Relaxed point defects in SnGe9 (P21)

Each is one defect in a periodic cell, named by the atoms that it adds and removes. Nearby atoms may have rearranged, and its site needn't be the most stable one. Unless it was free, the lattice is the bulk crystal's, which may come from another functional.

One Sn vacancy (Ge72Sn7, charge -2), loosely relaxed in r2SCAN+rVV10:
79
Lattice="-3.5085 0 -10.1288 0 -13.31 0 -14.0294 0 -0.001" pbc="T T T"
Ge -10.563 -11.921 -10.067
Ge -8.147 -11.23 -10.125
Ge -15.07 -8.804 -10.083
Ge -8.07 -8.767 -10.109
Sn -10.551 -7.907 -10.099
Ge -12.912 -4.578 -10.089
Ge -5.867 -4.571 -10.116
Ge -13.016 -2.1 -10.111
Sn -17.514 -1.21 -10.119
Ge -15.105 -11.276 -10.039
Ge -6.895 -12.122 -8.168
Ge -11.893 -11.27 -8.077
Ge -6.996 -7.866 -8.09
Ge -14.059 -5.471 -8.087
Ge -7.016 -5.4 -8.098
Ge -16.353 -4.579 -8.12
Ge -9.341 -4.567 -8.12
Ge -6.991 -1.259 -8.101
Ge -14.033 -1.15 -8.077
Ge -4.548 -11.235 -8.043
Ge -11.808 -8.797 -7.97
Ge -4.718 -8.772 -7.963
Ge -14.112 -7.932 -7.982
Ge -16.295 -2.111 -7.968
Ge -9.308 -2.085 -7.976
Ge -14.315 -11.982 -7.701
Ge -10.59 -5.455 -6.186
Ge -3.558 -5.481 -6.191
Ge -10.682 -12.096 -6.097
Ge -3.076 -11.956 -6.054
Sn -8.194 -11.239 -6.08
Ge -15.269 -9.153 -6.105
Ge -8.222 -8.607 -6.096
Ge -12.879 -4.592 -6.109
Ge -5.821 -4.548 -6.11
Ge -12.882 -2.107 -6.104
Ge -5.778 -2.04 -6.101
Ge -10.581 -7.906 -6.041
Ge -3.442 -7.924 -6.034
Ge -10.571 -1.233 -6.036
Ge -3.46 -1.127 -6.047
Ge -14.277 -11.995 -4.357
Ge -14.08 -7.976 -4.189
Ge -11.838 -11.26 -4.086
Ge -4.563 -11.245 -4.123
Ge -4.68 -8.756 -4.056
Ge -6.987 -7.901 -4.092
Ge -13.903 -5.525 -4.068
Ge -6.875 -5.45 -4.062
Sn -9.338 -4.577 -4.058
Sn -2.311 -4.587 -4.074
Ge -2.286 -1.966 -4.055
Ge -6.97 -1.221 -4.096
Ge -13.999 -1.142 -4.108
Ge -6.893 -12.089 -3.974
Ge -11.746 -8.774 -4.038
Ge -9.321 -1.944 -4.039
Ge -8.235 -8.754 -2.151
Ge -1.204 -8.773 -2.16
Ge -12.807 -2.09 -2.161
Ge -1.161 -11.251 -2.123
Ge -12.827 -4.578 -2.063
Ge -5.774 -2.104 -2.14
Ge -3.502 -1.184 -2.062
Ge -10.575 -12.051 -2.033
Ge -3.507 -12.028 -2.03
Ge -8.189 -11.231 -2.049
Ge -10.56 -7.956 -2.025
Ge -3.512 -7.942 -2.04
Ge -5.802 -4.58 -2.035
Ge -10.529 -1.194 -2.038
Ge -10.557 -5.498 -1.925
Ge -3.53 -5.493 -1.933
Ge -13.983 -11.904 -0.036
Sn -14.027 -7.91 0
Ge -14.032 -5.291 -0.029
Ge -7.04 -5.286 -0.018
Ge -2.445 -2.102 -0.035
Sn -7.037 -1.223 -0.004

One Sn vacancy (Ge72Sn7, charge -4), loosely relaxed in r2SCAN+rVV10:
79
Lattice="-3.5085 0 -10.1288 0 -13.31 0 -14.0294 0 -0.001" pbc="T T T"
Ge -10.545 -11.907 -10.054
Ge -15.077 -8.811 -10.072
Ge -8.078 -8.778 -10.117
Sn -10.554 -7.914 -10.102
Ge -12.903 -4.568 -10.083
Ge -5.865 -4.573 -10.122
Ge -13.02 -2.084 -10.106
Sn -17.516 -1.192 -10.116
Sn -10.548 -1.216 -10.125
Ge -15.138 -11.295 -10.022
Ge -6.897 -12.116 -8.211
Ge -11.917 -11.293 -8.051
Ge -7.004 -7.881 -8.099
Ge -14.059 -5.467 -8.082
Ge -7.016 -5.416 -8.1
Ge -16.358 -4.573 -8.124
Ge -9.335 -4.569 -8.113
Ge -7.001 -1.263 -8.089
Ge -14.05 -1.15 -8.056
Ge -4.585 -11.271 -8.032
Ge -11.806 -8.805 -7.959
Ge -4.738 -8.791 -7.971
Ge -14.101 -7.931 -7.991
Ge -16.317 -2.101 -7.955
Ge -9.315 -2.084 -7.971
Ge -14.326 -11.969 -7.705
Ge -10.59 -5.463 -6.176
Ge -3.556 -5.48 -6.186
Ge -10.672 -12.07 -6.07
Ge -2.985 -11.902 -6.141
Sn -8.186 -11.265 -6.088
Ge -15.281 -9.1 -6.098
Ge -8.228 -8.621 -6.092
Ge -3.467 -7.93 -6.057
Ge -12.877 -4.585 -6.107
Ge -5.827 -4.56 -6.117
Ge -12.882 -2.096 -6.089
Ge -5.777 -2.054 -6.094
Ge -3.497 -1.081 -6.051
Ge -10.582 -7.918 -6.026
Ge -10.577 -1.22 -6.025
Ge -14.196 -11.954 -4.429
Ge -4.544 -11.282 -4.177
Ge -14.077 -7.971 -4.2
Ge -4.688 -8.779 -4.062
Ge -6.989 -7.916 -4.09
Ge -13.897 -5.518 -4.058
Ge -6.878 -5.46 -4.062
Sn -9.338 -4.571 -4.052
Sn -2.303 -4.561 -4.076
Ge -2.289 -1.932 -4.072
Ge -6.979 -1.208 -4.094
Ge -13.997 -1.114 -4.096
Ge -6.871 -12.064 -3.964
Ge -11.813 -11.296 -4.001
Ge -11.757 -8.789 -4.019
Ge -9.327 -1.933 -4.026
Ge -1.123 -11.29 -2.161
Ge -1.201 -8.795 -2.169
Ge -12.823 -2.089 -2.169
Ge -3.483 -12.022 -2.074
Ge -8.25 -8.766 -2.141
Ge -3.508 -7.958 -2.056
Ge -12.816 -4.578 -2.057
Ge -5.778 -2.101 -2.142
Ge -3.504 -1.182 -2.063
Ge -10.538 -12.034 -2
Ge -8.18 -11.253 -2.011
Ge -10.569 -7.961 -2.027
Ge -5.798 -4.584 -2.038
Ge -10.547 -1.189 -2.021
Ge -10.55 -5.5 -1.911
Ge -3.525 -5.5 -1.939
Ge -14.022 -11.876 -0.051
Ge -4.645 -11.255 -0.021
Sn -0.007 -7.926 -0.007
Ge -14.031 -5.303 -0.028
Ge -7.035 -5.287 -0.008
Ge -2.445 -2.097 -0.032

One Sn vacancy (Ge72Sn7, charge -1, atomic moments summing to 0.6 μB), loosely relaxed in r2SCAN+rVV10:
79
Lattice="-3.5085 0 -10.1288 0 -13.31 0 -14.0294 0 -0.001" pbc="T T T"
Ge -10.57 -11.921 -10.067
Ge -8.152 -11.228 -10.116
Ge -15.07 -8.792 -10.101
Ge -8.072 -8.766 -10.116
Sn -10.548 -7.894 -10.111
Ge -12.91 -4.553 -10.083
Ge -5.872 -4.574 -10.119
Ge -13.016 -2.064 -10.095
Sn -17.516 -1.222 -10.12
Sn -10.539 -1.219 -10.122
Ge -15.122 -11.26 -10.049
Ge -6.905 -12.136 -8.159
Ge -11.866 -11.251 -8.061
Ge -7.009 -7.864 -8.097
Ge -14.056 -5.448 -8.092
Ge -7.015 -5.403 -8.099
Ge -16.355 -4.582 -8.129
Ge -9.34 -4.566 -8.114
Ge -6.991 -1.272 -8.096
Ge -4.563 -11.25 -8.048
Ge -11.786 -8.783 -7.978
Ge -4.739 -8.791 -7.993
Ge -14.086 -7.915 -8.02
Ge -16.31 -2.105 -7.958
Ge -9.308 -2.088 -7.969
Ge -14.054 -1.144 -8.035
Ge -14.291 -11.938 -7.736
Ge -15.234 -9.113 -6.154
Ge -3.533 -5.508 -6.199
Ge -10.587 -5.447 -6.18
Ge -10.677 -12.096 -6.076
Sn -8.193 -11.235 -6.077
Ge -8.222 -8.606 -6.099
Ge -3.468 -7.972 -6.059
Ge -12.879 -4.586 -6.112
Ge -5.808 -4.575 -6.112
Ge -12.876 -2.094 -6.084
Ge -5.778 -2.058 -6.097
Ge -3.088 -11.96 -6.05
Ge -10.579 -7.896 -6.041
Ge -10.565 -1.231 -6.027
Ge -3.471 -1.135 -6.033
Ge -14.279 -11.988 -4.352
Ge -14.065 -8.003 -4.178
Ge -11.837 -11.257 -4.071
Ge -4.566 -11.255 -4.11
Ge -4.681 -8.77 -4.055
Ge -6.988 -7.902 -4.1
Ge -13.915 -5.533 -4.089
Ge -6.87 -5.454 -4.061
Sn -9.331 -4.571 -4.057
Sn -2.318 -4.595 -4.075
Ge -6.967 -1.228 -4.095
Ge -14.005 -1.143 -4.093
Ge -6.896 -12.097 -3.975
Ge -11.727 -8.773 -4.036
Ge -2.289 -1.967 -4.047
Ge -9.315 -1.94 -4.031
Ge -8.228 -8.757 -2.155
Ge -1.214 -8.782 -2.161
Ge -12.809 -2.102 -2.162
Ge -1.174 -11.256 -2.114
Ge -8.188 -11.233 -2.051
Ge -12.832 -4.595 -2.075
Ge -5.779 -2.105 -2.135
Ge -3.507 -1.193 -2.052
Ge -10.57 -12.057 -2.027
Ge -3.515 -12.038 -2.016
Ge -10.546 -7.942 -2.028
Ge -3.517 -7.94 -2.047
Ge -5.805 -4.578 -2.036
Ge -10.537 -1.197 -2.03
Ge -10.549 -5.482 -1.922
Ge -3.535 -5.492 -1.933
Ge -13.989 -11.916 -0.038
Sn -14.026 -7.907 -0.009
Ge -14.037 -5.291 -0.037
Ge -7.038 -5.271 -0.014
Ge -2.446 -2.107 -0.031

One Ge vacancy (Ge71Sn8, charge -2), loosely relaxed in r2SCAN+rVV10:
79
Lattice="-3.5085 0 -10.1288 0 -13.31 0 -14.0294 0 -0.001" pbc="T T T"
Ge -10.488 -11.929 -10.11
Ge -8.044 -8.747 -10.104
Sn -10.516 -7.893 -10.112
Ge -12.892 -4.592 -10.122
Ge -14.013 -12.128 -8.205
Ge -6.961 -12.127 -8.218
Ge -16.38 -4.651 -8.172
Ge -11.731 -11.236 -8.097
Ge -4.685 -11.229 -8.119
Ge -4.711 -8.751 -8.098
Ge -14.146 -7.893 -8.104
Ge -14.051 -5.44 -8.118
Ge -7.007 -5.436 -8.122
Ge -9.325 -4.591 -8.124
Ge -14.04 -1.277 -8.095
Ge -7.007 -1.268 -8.094
Ge -11.808 -8.763 -8.004
Ge -7.009 -7.901 -8.048
Ge -16.334 -2.157 -7.997
Ge -9.307 -2.111 -7.978
Ge -10.596 -5.459 -6.202
Ge -3.543 -5.464 -6.178
Ge -10.632 -12.097 -6.073
Ge -3.611 -12.097 -6.088
Sn -8.173 -11.218 -6.082
Ge -3.515 -7.912 -6.084
Ge -12.881 -4.587 -6.114
Ge -5.833 -4.595 -6.126
Ge -12.847 -2.093 -6.096
Ge -5.818 -2.098 -6.096
Sn -15.18 -11.208 -6.039
Ge -15.187 -8.571 -5.975
Ge -8.202 -8.592 -6.039
Ge -10.598 -7.906 -6.022
Ge -10.543 -1.233 -6.035
Ge -3.511 -1.24 -6.04
Ge -13.871 -5.554 -4.078
Ge -6.871 -5.463 -4.06
Sn -9.338 -4.598 -4.07
Ge -13.993 -1.206 -4.08
Ge -6.972 -1.224 -4.08
Ge -6.92 -12.085 -3.95
Ge -11.694 -11.217 -4.032
Ge -4.62 -11.227 -4.007
Ge -11.802 -8.718 -4.039
Ge -4.522 -8.739 -3.965
Ge -6.908 -7.913 -4.032
Sn -2.279 -4.595 -4.041
Ge -9.317 -1.959 -4.03
Ge -2.298 -1.962 -4.029
Ge -13.99 -12.069 -3.85
Ge -14.185 -8 -3.707
Ge -8.215 -8.755 -2.121
Ge -10.551 -7.966 -2.051
Ge -12.834 -4.601 -2.065
Ge -12.803 -2.134 -2.149
Ge -5.763 -2.105 -2.142
Ge -10.506 -12.055 -2.041
Ge -3.379 -12.011 -2.017
Ge -8.179 -11.232 -2.011
Ge -1.133 -10.832 -1.996
Ge -5.796 -4.578 -2.05
Ge -10.542 -1.205 -2.038
Ge -3.498 -1.163 -2.036
Ge -3.141 -7.963 -1.874
Ge -10.561 -5.51 -1.934
Ge -3.541 -5.524 -1.921
Sn -0.4 -8.069 -0.493
Ge -11.769 -8.762 -0.062
Ge -0.044 -5.42 -0.084
Ge -14.039 -11.954 -0.048
Ge -11.686 -11.229 -0.037
Ge -4.627 -11.216 -0.042
Ge -7.02 -5.278 -0.026
Ge -2.354 -4.568 -0.007
Ge -9.476 -2.123 -0.021
Ge -2.457 -2.114 -0.02
Sn -14.028 -1.236 -0.001
Sn -7.015 -1.233 0

One Ge vacancy (Ge71Sn8, charge -4), loosely relaxed in r2SCAN+rVV10:
79
Lattice="-3.5085 0 -10.1288 0 -13.31 0 -14.0294 0 -0.001" pbc="T T T"
Ge -15.076 -8.865 -10.075
Ge -8.111 -8.789 -10.113
Sn -17.515 -7.917 -10.127
Sn -10.594 -7.929 -10.082
Ge -5.877 -4.58 -10.119
Ge -12.899 -4.53 -10.098
Sn -17.514 -1.189 -10.092
Ge -10.576 -11.883 -9.985
Ge -13.071 -2.048 -10.049
Ge -15.003 -11.365 -9.761
Ge -6.973 -12.126 -8.209
Ge -12.308 -11.448 -8.125
Ge -4.676 -11.277 -8.12
Ge -7.037 -7.886 -8.097
Ge -14.035 -7.849 -8.089
Ge -14.059 -5.411 -8.106
Ge -7.035 -5.42 -8.1
Ge -9.353 -4.573 -8.121
Ge -16.355 -4.523 -8.149
Ge -7.053 -1.278 -8.1
Ge -11.823 -8.916 -7.954
Ge -4.763 -8.792 -7.991
Ge -9.366 -2.089 -7.984
Ge -16.201 -2.039 -7.973
Ge -13.991 -0.814 -8.027
Sn -14.905 -11.423 -6.548
Ge -10.799 -12.103 -6.167
Ge -10.606 -5.467 -6.189
Ge -3.547 -5.448 -6.208
Ge -3.453 -12.077 -6.132
Sn -8.309 -11.267 -6.112
Ge -15.248 -8.739 -6.134
Ge -8.249 -8.624 -6.084
Ge -10.599 -7.919 -6.059
Ge -3.531 -7.904 -6.065
Ge -12.879 -4.565 -6.12
Ge -5.838 -4.585 -6.115
Ge -12.874 -2.079 -6.145
Ge -5.843 -2.088 -6.103
Ge -3.533 -1.223 -6.076
Ge -10.57 -1.237 -5.993
Ge -14.013 -12.063 -4.068
Ge -4.656 -11.26 -4.114
Ge -14.044 -7.945 -4.143
Ge -7.011 -7.916 -4.082
Ge -13.892 -5.493 -4.067
Ge -6.903 -5.464 -4.063
Sn -9.363 -4.584 -4.058
Sn -2.311 -4.576 -4.071
Ge -2.309 -1.941 -4.057
Ge -13.987 -1.213 -4.102
Ge -6.983 -1.23 -4.076
Ge -6.977 -12.082 -3.995
Ge -11.678 -11.291 -3.985
Ge -11.733 -8.788 -4.028
Ge -4.7 -8.76 -4.048
Ge -9.328 -1.952 -3.998
Ge -1.216 -8.771 -2.151
Ge -3.525 -12.06 -2.07
Ge -1.195 -11.259 -2.07
Ge -8.263 -8.783 -2.136
Ge -12.816 -4.584 -2.058
Ge -12.82 -2.101 -2.141
Ge -5.786 -2.114 -2.123
Ge -8.182 -11.275 -1.981
Ge -10.579 -7.963 -2.013
Ge -3.525 -7.951 -2.034
Ge -5.818 -4.595 -2.04
Ge -10.545 -1.18 -2.004
Ge -3.513 -1.215 -2.038
Ge -10.55 -12.021 -1.907
Ge -10.548 -5.502 -1.904
Ge -3.544 -5.494 -1.939
Ge -13.934 -11.87 -0.054
Ge -4.68 -11.267 -0.036
Ge -7.051 -5.303 -0.012
Ge -0.014 -5.295 -0.032
Ge -2.435 -2.105 -0.007
Sn -7.081 -1.198 -0.011

One Ge vacancy (Ge71Sn8, charge -1, atomic moments summing to 0.6 μB), loosely relaxed in r2SCAN+rVV10:
79
Lattice="-3.5085 0 -10.1288 0 -13.31 0 -14.0294 0 -0.001" pbc="T T T"
Ge -10.496 -11.933 -10.107
Ge -8.041 -8.756 -10.126
Sn -10.52 -7.887 -10.12
Ge -12.888 -4.586 -10.123
Sn -10.52 -1.236 -10.127
Ge -14.01 -12.128 -8.19
Ge -6.965 -12.142 -8.21
Ge -16.388 -4.669 -8.187
Ge -11.731 -11.236 -8.093
Ge -4.694 -11.238 -8.093
Ge -4.712 -8.763 -8.123
Ge -14.13 -7.877 -8.078
Ge -7.011 -7.898 -8.072
Ge -14.047 -5.427 -8.118
Ge -7.008 -5.436 -8.125
Ge -9.325 -4.588 -8.121
Ge -14.046 -1.277 -8.092
Ge -7.011 -1.281 -8.091
Ge -11.798 -8.766 -8.004
Ge -16.336 -2.168 -8.003
Ge -9.312 -2.112 -7.974
Ge -10.594 -5.452 -6.2
Ge -3.547 -5.462 -6.185
Ge -10.638 -12.094 -6.067
Ge -3.606 -12.107 -6.079
Sn -8.176 -11.224 -6.077
Ge -8.205 -8.599 -6.062
Ge -3.527 -7.908 -6.104
Ge -12.875 -4.563 -6.121
Ge -5.836 -4.597 -6.13
Ge -12.851 -2.07 -6.088
Ge -5.82 -2.105 -6.094
Sn -15.187 -11.193 -6.035
Ge -15.199 -8.563 -5.965
Ge -10.601 -7.899 -6.022
Ge -3.512 -1.251 -6.044
Ge -10.544 -1.227 -6.029
Ge -13.858 -5.53 -4.093
Ge -6.867 -5.46 -4.063
Sn -9.336 -4.594 -4.07
Sn -2.272 -4.591 -4.056
Ge -14.003 -1.181 -4.062
Ge -6.972 -1.232 -4.081
Ge -11.685 -11.199 -4.021
Ge -4.627 -11.236 -4.008
Ge -4.563 -8.752 -4.007
Ge -11.787 -8.704 -4.023
Ge -6.936 -7.907 -4.049
Ge -9.317 -1.958 -4.028
Ge -2.298 -1.952 -4.03
Ge -6.925 -12.095 -3.946
Ge -13.987 -12.023 -3.851
Ge -14.179 -7.958 -3.707
Ge -8.214 -8.758 -2.127
Ge -12.83 -4.592 -2.073
Ge -5.785 -4.59 -2.051
Ge -12.8 -2.12 -2.147
Ge -5.759 -2.108 -2.141
Ge -10.504 -12.053 -2.032
Ge -3.403 -12.007 -2.002
Ge -8.179 -11.232 -2.011
Ge -10.548 -7.951 -2.031
Ge -10.537 -1.203 -2.033
Ge -3.495 -1.169 -2.036
Ge -1.144 -10.878 -1.926
Ge -3.19 -7.994 -1.944
Ge -10.553 -5.498 -1.933
Ge -3.52 -5.534 -1.941
Sn -0.352 -8.119 -0.522
Ge -0.046 -5.435 -0.112
Ge -14.022 -11.963 -0.005
Ge -11.674 -11.228 -0.021
Ge -4.64 -11.22 -0.023
Ge -11.735 -8.762 -0.034
Ge -7.014 -5.275 -0.025
Ge -2.355 -4.586 -0.014
Ge -9.471 -2.118 -0.015
Ge -2.459 -2.122 -0.021
Sn -0.003 -1.25 0.001

One Ge vacancy (Ge71Sn8, charge -3, atomic moments summing to 0.6 μB), loosely relaxed in r2SCAN+rVV10:
79
Lattice="-3.5085 0 -10.1288 0 -13.31 0 -14.0294 0 -0.001" pbc="T T T"
Ge -10.484 -11.93 -10.11
Sn -10.497 -7.903 -10.114
Ge -12.889 -4.595 -10.111
Ge -14.012 -12.139 -8.203
Ge -6.96 -12.12 -8.22
Ge -16.382 -4.627 -8.165
Ge -11.735 -11.234 -8.097
Ge -4.683 -11.223 -8.123
Ge -4.69 -8.737 -8.106
Ge -14.122 -7.887 -8.074
Ge -6.996 -7.899 -8.085
Ge -14.053 -5.428 -8.101
Ge -7.004 -5.431 -8.125
Ge -9.325 -4.592 -8.13
Ge -14.038 -1.284 -8.089
Ge -7 -1.266 -8.097
Ge -11.804 -8.755 -7.993
Ge -16.34 -2.136 -7.999
Ge -9.302 -2.109 -7.98
Ge -3.542 -5.468 -6.175
Ge -10.594 -5.45 -6.198
Ge -10.638 -12.099 -6.072
Ge -3.614 -12.097 -6.089
Sn -8.18 -11.215 -6.085
Ge -8.22 -8.581 -6.075
Ge -3.536 -7.923 -6.079
Ge -12.886 -4.597 -6.093
Ge -5.832 -4.598 -6.124
Ge -12.853 -2.099 -6.085
Ge -5.819 -2.102 -6.095
Sn -15.182 -11.208 -6.04
Ge -15.197 -8.565 -5.956
Ge -10.609 -7.899 -6.015
Ge -10.548 -1.237 -6.036
Ge -3.516 -1.237 -6.036
Ge -6.936 -7.915 -4.07
Ge -6.875 -5.459 -4.057
Sn -9.339 -4.597 -4.063
Ge -14 -1.201 -4.073
Ge -6.977 -1.229 -4.082
Ge -6.927 -12.09 -3.954
Ge -11.697 -11.216 -4.024
Ge -4.636 -11.223 -4.013
Ge -11.818 -8.711 -4.013
Ge -4.581 -8.727 -3.974
Ge -13.884 -5.567 -4.049
Sn -2.291 -4.6 -4.036
Ge -9.321 -1.96 -4.031
Ge -2.302 -1.969 -4.027
Ge -13.995 -12.064 -3.85
Ge -14.219 -8.026 -3.664
Ge -12.8 -2.133 -2.15
Ge -8.217 -8.744 -2.129
Ge -5.765 -2.112 -2.144
Ge -10.504 -12.047 -2.03
Ge -3.384 -12.013 -2.031
Ge -8.177 -11.226 -2.01
Ge -1.156 -10.801 -2.012
Ge -10.548 -7.967 -2.029
Ge -3.088 -8.034 -1.979
Ge -12.83 -4.601 -2.049
Ge -5.774 -4.592 -2.049
Ge -10.541 -1.2 -2.035
Ge -3.503 -1.165 -2.037
Ge -3.53 -5.573 -1.923
Ge -10.557 -5.507 -1.926
Sn -0.333 -8.08 -0.507
Ge -14.043 -11.93 -0.067
Ge -0.027 -5.423 -0.06
Ge -11.685 -11.22 -0.024
Ge -4.624 -11.209 -0.047
Ge -11.739 -8.743 -0.009
Ge -4.507 -8.734 -0.028
Ge -7.019 -5.285 -0.031
Ge -2.347 -4.584 -0.018
Ge -9.476 -2.124 -0.018
Ge -2.457 -2.124 -0.026
Sn -7.015 -1.235 0
Sn -0.004 -1.222 -0.011

One interstitial Sn atom (Ge72Sn9, charge +2), relaxed in r2SCAN+rVV10:
81
Lattice="-3.5085 0 -10.1288 0 -13.31 0 -14.0294 0 -0.001" pbc="T T T"
Ge -8.079 -8.768 -10.118
Ge -12.858 -4.577 -10.11
Ge -5.87 -4.571 -10.113
Sn -17.523 -1.281 -10.121
Ge -13.959 -12.152 -8.215
Ge -7.097 -12.197 -8.202
Ge -4.844 -11.292 -8.07
Ge -11.703 -11.225 -8.118
Sn -16.369 -10.017 -8.136
Ge -13.972 -7.845 -8.101
Ge -7.116 -7.811 -8.1
Ge -14.026 -5.389 -8.1
Ge -7.03 -5.369 -8.098
Ge -16.336 -4.577 -8.115
Ge -9.348 -4.572 -8.129
Ge -14.013 -1.295 -8.093
Ge -7.014 -1.323 -8.084
Ge -11.724 -8.768 -8.001
Ge -4.856 -8.717 -7.97
Ge -16.307 -2.109 -7.969
Ge -9.318 -2.111 -7.984
Ge -10.569 -5.44 -6.187
Ge -3.547 -5.432 -6.182
Ge -10.646 -12.116 -6.104
Sn -8.21 -11.215 -6.056
Ge -8.233 -8.596 -6.08
Ge -10.562 -7.876 -6.058
Ge -12.842 -4.577 -6.112
Ge -5.831 -4.585 -6.111
Ge -12.821 -2.092 -6.096
Ge -5.81 -2.101 -6.092
Ge -3.612 -12.121 -6.045
Ge -15.165 -8.574 -6.003
Ge -3.548 -7.875 -6.008
Ge -3.509 -1.257 -6.026
Ge -10.53 -1.24 -6.036
Sn -15.078 -11.32 -5.896
Ge -11.685 -8.752 -4.055
Ge -6.978 -7.885 -4.113
Ge -6.86 -5.449 -4.055
Sn -9.306 -4.577 -4.083
Sn -2.307 -4.581 -4.052
Ge -9.29 -1.961 -4.057
Ge -13.976 -1.291 -4.066
Ge -6.961 -1.237 -4.09
Ge -6.92 -12.11 -3.973
Ge -11.631 -11.231 -4.044
Ge -4.658 -11.228 -4.012
Ge -4.699 -8.752 -4.017
Ge -13.948 -7.852 -4.016
Ge -13.874 -5.416 -4.045
Ge -2.296 -1.954 -4.018
Ge -13.854 -12.179 -3.785
Ge -8.173 -8.759 -2.16
Ge -10.382 -12.119 -2.138
Ge -1.233 -8.755 -2.149
Ge -10.439 -7.888 -2.139
Ge -12.762 -2.136 -2.133
Ge -5.773 -2.116 -2.149
Ge -10.493 -1.249 -2.057
Ge -3.492 -12.078 -2.026
Ge -8.12 -11.222 -2.029
Ge -1.196 -11.217 -1.993
Ge -3.523 -7.923 -2.034
Ge -12.78 -4.595 -2.03
Ge -5.782 -4.581 -2.047
Ge -3.515 -1.213 -2.034
Ge -10.509 -5.454 -1.934
Ge -3.521 -5.479 -1.922
Ge -11.578 -11.281 -0.162
Ge -11.499 -8.703 -0.096
Ge -14.018 -11.979 -0.014
Ge -6.979 -11.945 0
Ge -4.651 -11.222 -0.038
Sn -7.009 -7.873 -0.015
Sn -0.025 -7.832 -0.04
Ge -7.006 -5.27 -0.03
Ge -0.003 -5.229 -0.008
Ge -9.452 -2.116 -0.02
Ge -2.457 -2.111 -0.02
Sn -7 -1.239 -0.006

One interstitial Sn atom (Ge72Sn9, charge -2), relaxed in r2SCAN+rVV10:
81
Lattice="-3.5085 0 -10.1288 0 -13.31 0 -14.0294 0 -0.001" pbc="T T T"
Ge -10.51 -11.95 -10.113
Ge -3.507 -11.872 -10.099
Ge -8.079 -8.774 -10.088
Ge -15.063 -8.708 -10.102
Sn -10.54 -7.904 -10.099
Sn -3.514 -7.862 -10.11
Ge -10.539 -5.291 -10.115
Ge -3.521 -5.233 -10.092
Ge -12.879 -4.58 -10.079
Ge -5.885 -4.592 -10.064
Ge -6.253 -2.194 -10.105
Ge -13.037 -2.131 -10.116
Sn -10.589 -1.247 -10.088
Sn -16.047 -0.837 -9.96
Ge -13.988 -12.189 -8.216
Ge -6.993 -12.15 -8.214
Ge -11.737 -11.244 -8.096
Ge -4.74 -11.242 -8.062
Ge -14.02 -7.853 -8.066
Ge -7.017 -7.884 -8.067
Ge -14.012 -5.407 -8.057
Ge -7.039 -5.43 -8.063
Ge -16.319 -4.594 -8.069
Ge -9.329 -4.577 -8.099
Ge -11.773 -8.786 -7.955
Ge -4.751 -8.779 -7.959
Ge -9.304 -2.107 -7.976
Ge -13.955 -1.345 -7.968
Ge -7.024 -1.268 -8.044
Ge -16.305 -2.166 -7.792
Ge -10.54 -5.476 -6.156
Ge -10.651 -12.109 -6.088
Ge -3.632 -12.114 -6.065
Sn -8.189 -11.256 -6.073
Sn -15.195 -11.246 -6.089
Ge -15.245 -8.619 -6.083
Ge -8.223 -8.642 -6.073
Ge -3.564 -5.457 -6.147
Ge -12.804 -4.604 -6.073
Ge -5.846 -4.597 -6.083
Ge -12.701 -2.147 -6.091
Ge -5.808 -2.11 -6.094
Ge -10.558 -7.92 -6.019
Ge -3.553 -7.901 -6.015
Ge -10.507 -1.227 -6.05
Ge -3.54 -1.242 -5.929
Ge -14.001 -1.268 -4.205
Ge -6.998 -1.223 -4.163
Ge -14.031 -7.893 -4.083
Ge -7.003 -7.928 -4.081
Sn -9.291 -4.564 -4.051
Ge -9.269 -1.954 -4.113
Ge -13.96 -12.125 -3.966
Ge -6.937 -12.116 -3.951
Ge -11.685 -11.237 -4.031
Ge -4.676 -11.237 -4.021
Ge -11.74 -8.757 -4.011
Ge -4.71 -8.768 -4.014
Ge -6.871 -5.488 -4.031
Ge -13.892 -5.448 -4.032
Sn -2.309 -4.565 -4.022
Ge -2.349 -1.951 -3.883
Ge -12.732 -2.184 -2.271
Ge -6.059 -2.176 -2.174
Ge -10.494 -12.06 -2.05
Ge -8.236 -8.771 -2.124
Ge -1.246 -8.729 -2.124
Ge -10.455 -1.221 -2.108
Ge -3.546 -12.115 -2.028
Ge -8.181 -11.244 -2.014
Ge -1.216 -11.218 -2.035
Ge -10.524 -7.909 -2.045
Ge -3.545 -7.918 -2.021
Ge -12.807 -4.619 -1.998
Ge -5.816 -4.614 -2.009
Ge -3.85 -1.28 -2
Ge -10.521 -5.461 -1.922
Ge -3.533 -5.473 -1.9
Sn -0.979 -0.911 -1.33
Ge -11.625 -11.169 -0.032
Ge -4.661 -11.233 -0.025
